Relaxed crystal structures

Li3PS4 (Pmn21), relaxed in r2SCAN:
{"group": "Pmn2_1", "cell": {"a": 7.734, "b": 6.578, "c": 6.187}, "sites": [["Li", "2a", 0, 0.1469, 0], ["Li", "4b", 0.2435, 0.3161, 0.4903], ["P", "2a", 0, 0.8181, 0.4897], ["S", "2a", 0, 0.1118, 0.6001], ["S", "2a", 0, 0.8096, 0.1582], ["S", "4b", 0.2176, 0.6727, 0.5993]]}
